Relaxed structures: amorphous Fe55Ni19Ta16Nb10

A learned potential made each cell by melting and quenching, and DFT then relaxed it at 0 K.

A cell of the glass, with its volume free (55 Fe, 10 Nb, 19 Ni and 16 Ta atoms), relaxed in r2SCAN:
100
Lattice="10.9647 0 0 0 10.9647 0 0 0 10.9647" pbc="T T T"
Fe 0.6 3.374 0.122
Fe 0.406 6.323 0.419
Fe 6.273 10.883 0.429
Fe 5.519 2.303 0.64
Fe 7.307 3.937 0.737
Ta 7.485 8.394 0.691
Ni 1.903 10.923 0.689
Fe 3.076 2.47 0.757
Ni 8.479 5.968 0.94
Ta 3.41 6.685 0.92
Ni 6.081 6.035 1.182
Fe 1.506 8.451 1.399
Nb 4.246 9.321 1.358
Fe 8.669 10.743 1.353
Ni 9.397 2.601 1.453
Fe 9.901 8.028 1.625
Fe 2.098 4.393 1.761
Fe 10.862 10.344 2.043
Ta 10.349 4.791 2.098
Ta 4.16 0.955 2.384
Ta 1.013 1.923 2.38
Ta 7.155 1.693 2.502
Nb 5.139 3.909 2.629
Fe 1.254 6.428 2.715
Fe 6.567 9.871 2.681
Fe 2.195 10.238 2.963
Fe 7.686 4.469 3.108
Nb 5.476 7.296 3.12
Ni 3.435 5.6 3.284
Ni 3.061 8.082 3.339
Fe 9.575 1.158 3.364
Ta 8.363 6.95 3.42
Ni 3.077 3.037 3.747
Ta 0.278 8.355 3.935
Ta 8.831 9.791 3.944
Fe 4.612 9.928 4.049
Fe 9.797 3.396 4.073
Fe 1.268 4.409 4.203
Fe 0.419 10.884 4.415
Fe 6.898 0.262 4.779
Ni 2.829 0.819 4.783
Fe 0.675 2.128 4.839
Ni 7.676 2.599 4.846
Fe 10.584 5.941 4.823
Fe 2.192 6.753 4.968
Fe 6.725 8.723 5.018
Ta 5.021 1.994 5.082
Fe 6.569 6.327 5.409
Ni 4.479 7.805 5.404
Fe 8.549 4.988 5.496
Nb 4.158 4.985 5.567
Nb 2.502 9.465 5.696
Fe 8.905 7.599 5.905
Nb 9.388 1.096 6.056
Fe 6.486 4.03 6.222
Fe 10.44 9.63 6.168
Ni 10.754 3.732 6.298
Fe 5.259 10.268 6.318
Nb 2.344 2.892 6.435
Fe 0.526 7.546 6.455
Ni 1.467 5.349 6.603
Fe 1.229 0.499 6.828
Ni 7.986 9.914 6.868
Fe 6.677 1.548 6.999
Fe 3.083 7.195 7.228
Ni 8.685 3.37 7.299
Fe 10.122 5.736 7.476
Ta 5.983 7.881 7.527
Fe 3.798 0.772 7.553
Fe 4.659 3.105 7.601
Fe 7.802 5.878 7.741
Fe 5.365 5.477 7.843
Fe 1.241 9.206 7.974
Fe 9.839 8.225 8.063
Fe 10.901 2.122 8.198
Fe 3.085 4.83 8.203
Fe 3.823 9.371 8.219
Fe 10.24 10.697 8.303
Fe 8.515 1.364 8.607
Fe 0.707 4.258 8.684
Ta 6.267 10.551 8.735
Nb 6.871 3.59 8.958
Ta 1.238 6.805 9.019
Ni 7.791 8.351 9.06
Ni 1.609 0.082 9.256
Ta 2.515 2.397 9.337
Fe 5.315 1.729 9.422
Fe 4.055 6.79 9.365
Fe 6.777 6.23 9.881
Fe 9.439 6.69 9.896
Ta 9.436 4.018 9.957
Ni 8.506 10.391 10.009
Fe 5.344 8.578 10.138
Fe 2.594 8.822 10.176
Fe 3.907 0.069 10.288
Ni 2.305 4.943 10.439
Nb 4.729 4.399 10.464
Ta 10.789 9.131 10.459
Nb 10.604 1.118 10.681
Ni 7.813 1.714 10.788

A cell of the glass, with its volume free (55 Fe, 10 Nb, 19 Ni and 16 Ta atoms), relaxed in r2SCAN:
100
Lattice="10.9679 0 0 0 10.9679 0 0 0 10.9679" pbc="T T T"
Fe 3.845 3.923 0.024
Ta 5.711 5.634 0.114
Ta 2.502 1.74 0.189
Ta 1.402 4.64 0.154
Ni 1.474 7.618 0.499
Fe 4.547 7.988 0.576
Ta 5.504 2.106 0.864
Ni 10.014 0.319 1.047
Nb 6.104 9.98 1.188
Fe 0.174 2.68 1.323
Fe 3.069 9.725 1.279
Ni 7.319 3.915 1.376
Fe 9.771 4.663 1.468
Fe 3.295 5.83 1.499
Fe 7.919 6.5 1.494
Ni 8.646 9.244 1.916
Fe 7.737 0.897 2.053
Fe 3.818 0.707 2.194
Nb 0.515 9.257 2.235
Fe 10.058 7.083 2.344
Fe 1.426 0.616 2.359
Fe 5.064 4.509 2.424
Nb 2.871 3.218 2.621
Ni 2.809 7.69 2.697
Nb 5.511 6.921 2.777
Fe 9.068 2.727 2.959
Ta 0.966 5.46 2.967
Fe 4.781 9.154 3.119
Fe 9.827 0.378 3.391
Fe 7.986 5.071 3.445
Fe 5.706 0.415 3.51
Ni 0.579 2.388 3.598
Ta 6.412 2.845 3.616
Ni 7.982 7.46 3.753
Fe 2.716 9.768 3.874
Fe 7.459 9.828 3.979
Fe 3.23 5.532 4.059
Fe 9.849 9.02 4.184
Fe 1.076 7.941 4.334
Fe 10.143 4.418 4.422
Fe 7.912 1.068 4.691
Fe 0.75 10.677 4.678
Ta 3.139 1.095 4.774
Fe 4.263 3.415 4.824
Fe 5.667 5.31 4.806
Fe 10 6.683 4.937
Fe 3.693 7.554 5.185
Fe 6.168 7.976 5.292
Fe 4.759 10.058 5.292
Ni 10.126 2.115 5.412
Fe 8.087 3.445 5.458
Ta 1.496 3.496 5.59
Ni 5.664 1.496 5.82
Fe 8.511 8.37 6.02
Nb 7.879 5.804 6.16
Ta 1.232 6.346 6.21
Ta 9.739 10.747 6.242
Fe 3.421 5.004 6.361
Ni 1.352 1.054 6.596
Ni 10.833 8.449 6.644
Nb 2.217 9.427 6.57
Nb 6.904 10.288 6.725
Fe 10.419 4.557 6.935
Fe 5.273 6.319 6.93
Ni 8.076 1.682 7.01
Ni 3.48 2.546 6.993
Ta 5.882 3.601 7.08
Fe 4.726 8.692 7.256
Ta 4.322 0.25 7.638
Ni 3.042 7.019 7.793
Fe 7.027 7.862 7.757
Ta 10.531 2.193 7.884
Fe 8.348 3.806 8.26
Nb 9.577 6.593 8.349
Fe 9.011 9.154 8.359
Fe 0.325 10.297 8.474
Ni 1.217 5.551 8.644
Fe 1.905 3.268 8.709
Fe 4.137 4.803 8.721
Fe 6.807 5.642 8.659
Fe 2.187 0.811 8.803
Ni 9.085 0.481 8.852
Fe 0.893 7.903 8.899
Ta 6.699 1.206 9.07
Fe 5.1 7.311 9.192
Fe 4.323 2.334 9.295
Fe 5.921 9.606 9.292
Ta 3.079 9.094 9.484
Ni 10.438 4.061 9.609
Fe 6.388 3.565 9.869
Ni 3.086 6.379 10.138
Fe 0.141 1.378 10.169
Fe 8.36 5.14 10.416
Ta 7.545 7.816 10.371
Fe 4.334 0.104 10.479
Nb 10.033 9.053 10.685
Fe 1.243 10.322 10.793
Ni 7.982 10.624 10.784
Nb 8.733 2.405 10.899
Fe 10.403 6.459 10.898

A cell of the glass, with its volume free (55 Fe, 10 Nb, 19 Ni and 16 Ta atoms), relaxed in r2SCAN:
100
Lattice="10.9645 0 0 0 10.9645 0 0 0 10.9645" pbc="T T T"
Ni 5.359 2.387 0.109
Fe 3.413 8.297 0.392
Ni 7.658 3.045 0.521
Fe 5.366 4.709 0.468
Ni 8.278 7.013 0.462
Fe 10.034 2.417 0.561
Nb 5.728 7.286 0.644
Fe 3.161 1.455 0.667
Fe 9.61 4.888 0.71
Fe 0.851 9.335 0.762
Ta 9.35 10.736 0.942
Fe 0.945 0.716 1.115
Fe 10.849 6.996 1.261
Nb 2.851 5.818 1.587
Fe 1.278 3.222 1.676
Ni 7.296 5.25 1.678
Fe 3.102 10.231 1.824
Fe 5.048 1.062 2.109
Nb 6.562 9.935 2.129
Fe 7.948 1.328 2.229
Fe 3.928 3.296 2.233
Fe 9.094 8.539 2.196
Fe 1.863 7.971 2.359
Fe 9.183 3.661 2.661
Fe 10.384 1.421 2.822
Fe 0.344 5.183 2.796
Nb 6.418 3.244 2.887
Ni 5.037 5.633 2.87
Fe 9.05 6.249 2.884
Fe 0.227 10.028 2.945
Fe 6.904 7.453 2.959
Nb 4.437 8.223 3.161
Ta 2.323 1.371 3.266
Fe 2.542 4.35 3.835
Fe 8.854 10.429 3.944
Fe 4.52 10.689 4.006
Fe 0.276 3.201 4.137
Ta 0.032 7.405 4.111
Fe 6.696 0.862 4.175
Fe 7.085 5.26 4.19
Ni 2.935 6.7 4.448
Fe 4.498 2.201 4.49
Fe 8.832 2.227 4.529
Ta 2.169 9.511 4.476
Ni 6.585 9.477 5.036
Fe 4.751 4.576 5.092
Ni 5.487 6.916 5.074
Ta 0.231 0.741 5.216
Ta 9.295 4.809 5.202
Ta 8.135 7.488 5.195
Ni 0.762 5.339 5.378
Ni 10.678 9.331 5.643
Fe 2.149 2.805 5.674
Fe 6.626 2.934 5.677
Fe 3.091 0.649 5.791
Nb 4.291 9.129 6.243
Fe 5.513 0.663 6.253
Ni 2.748 4.908 6.348
Fe 1.696 7.609 6.269
Nb 8.241 0.743 6.457
Ni 10.243 7.125 6.578
Nb 10.765 3.133 6.828
Ta 6.813 5.289 6.935
Fe 8.596 9.306 6.897
Fe 4.192 2.774 7.039
Ni 1.769 10.002 7.009
Ni 6.373 7.887 7.087
Ni 8.306 3.245 7.444
Ta 4.148 6.475 7.376
Ni 10.463 0.131 7.514
Fe 9.354 5.416 7.74
Ta 1.641 1.383 7.889
Ta 1.107 5.914 8.105
Fe 4.047 10.947 8.059
Ta 0.024 8.754 8.343
Ta 6.479 10.162 8.323
Fe 2.672 8.221 8.447
Ta 6.302 2.088 8.518
Fe 2.398 3.868 8.595
Ta 8.172 7.57 8.766
Fe 4.912 4.213 9.053
Nb 9.243 1.693 9.228
Fe 5.974 6.327 9.243
Fe 8.834 10.215 9.151
Fe 10.556 3.891 9.302
Fe 4.842 8.509 9.312
Fe 3.749 1.918 9.369
Nb 7.823 4.679 9.714
Fe 3.435 6.122 9.932
Fe 10.175 6.349 9.858
Ni 0.062 10.935 9.898
Ta 2.49 10.37 9.982
Fe 1.251 2.297 10.249
Fe 1.393 7.442 10.365
Fe 9.834 8.617 10.646
Fe 7.182 0.791 10.727
Ni 7.251 9.22 10.728
Fe 1.048 4.951 10.823
Ni 4.979 10.623 10.791
Fe 3.192 3.783 10.916

A cell of the glass, with its volume free (55 Fe, 10 Nb, 19 Ni and 16 Ta atoms), relaxed in r2SCAN:
100
Lattice="10.9758 0 0 0 10.9758 0 0 0 10.9758" pbc="T T T"
Fe 9.73 0.754 0.033
Fe 10.665 6.729 0.125
Ni 4.636 2.125 0.275
Ni 3.841 7.502 0.459
Fe 6.051 6.192 0.635
Fe 2.091 5.67 0.717
Fe 7.053 1.258 0.917
Ni 8.878 2.777 0.977
Ni 6.387 3.786 0.978
Fe 0.228 4.343 1.027
Fe 10.641 9.336 0.968
Fe 2.664 9.698 0.971
Fe 7.936 9.993 1.033
Ta 8.53 5.356 1.181
Fe 0.37 1.936 1.417
Ta 5.023 10.503 1.478
Fe 2.747 1.155 1.599
Fe 3.056 3.571 1.798
Ni 9.081 7.776 1.793
Ta 6.587 7.898 2.236
Ta 1.628 7.676 2.312
Nb 4.225 5.95 2.359
Fe 5.146 2.166 2.547
Fe 1.074 10.507 2.548
Ta 9.442 0.563 2.631
Fe 10.749 6.06 2.67
Fe 7.518 2.917 2.881
Fe 3.921 8.625 3.036
Nb 9.941 3.564 3.13
Ni 6.674 5.221 3.111
Fe 6.754 0.467 3.224
Fe 10.486 8.782 3.426
Fe 8.19 9.327 3.685
Fe 3.531 10.882 3.691
Ta 1.817 4.807 3.75
Ta 1.254 1.614 3.904
Ni 3.534 2.417 4.143
Ta 8.68 6.543 4.082
Fe 5.85 9.507 4.225
Ni 4.426 4.562 4.272
Fe 5.371 7.103 4.462
Ni 6.121 2.993 4.627
Fe 3.007 7.027 4.606
Ni 8.237 1.575 4.779
Ni 10.166 10.875 4.931
Fe 0.528 7.05 4.979
Fe 10.663 4.844 5.148
Nb 1.436 9.568 5.105
Ni 10.421 2.481 5.352
Fe 8.438 3.879 5.402
Nb 5.408 0.757 5.527
Fe 9.696 8.48 5.69
Ta 6.375 5.266 5.849
Fe 7.195 7.884 5.839
Fe 2.877 0.753 5.928
Ni 1.842 3.209 5.895
Fe 4.096 9.307 5.976
Nb 7.895 10.388 6.122
Fe 3.57 5.343 6.317
Fe 4.199 2.987 6.44
Fe 0.629 0.92 6.571
Fe 9.209 6.13 6.591
Ni 2.436 7.804 6.738
Ni 1.335 5.629 6.757
Fe 6.54 2.83 6.95
Ni 4.895 7.181 6.969
Nb 8.999 1.741 7.349
Fe 10.264 10.148 7.388
Nb 0.104 3.669 7.622
Fe 8.159 4.292 7.823
Fe 4.253 0.074 7.863
Ni 6.532 0.743 7.883
Fe 7.203 6.598 7.947
Fe 8.746 8.364 7.895
Ta 0.219 7.508 7.992
Ta 6.107 9.119 8.03
Fe 2.308 1.713 8.095
Nb 1.856 10.036 8.146
Fe 5.368 4.792 8.192
Fe 2.755 4.112 8.27
Fe 4.547 2.333 8.805
Ta 3.037 6.668 8.832
Ni 10.934 1.097 8.94
Ni 9.482 5.912 9.06
Ta 8.222 10.602 9.36
Fe 5.452 6.979 9.492
Nb 6.953 2.634 9.636
Fe 1 5.271 9.592
Fe 10.49 9.447 9.643
Fe 3.92 9.178 9.671
Ta 9.787 3.457 9.882
Fe 7.205 5.154 9.904
Fe 5.736 0.159 10.023
Fe 3.372 0.455 10.174
Ta 8.132 7.723 10.304
Ta 1.854 2.805 10.38
Fe 1.506 8.133 10.431
Nb 4.359 4.599 10.537
Fe 1.118 0.049 10.755
Fe 6.038 8.84 10.84
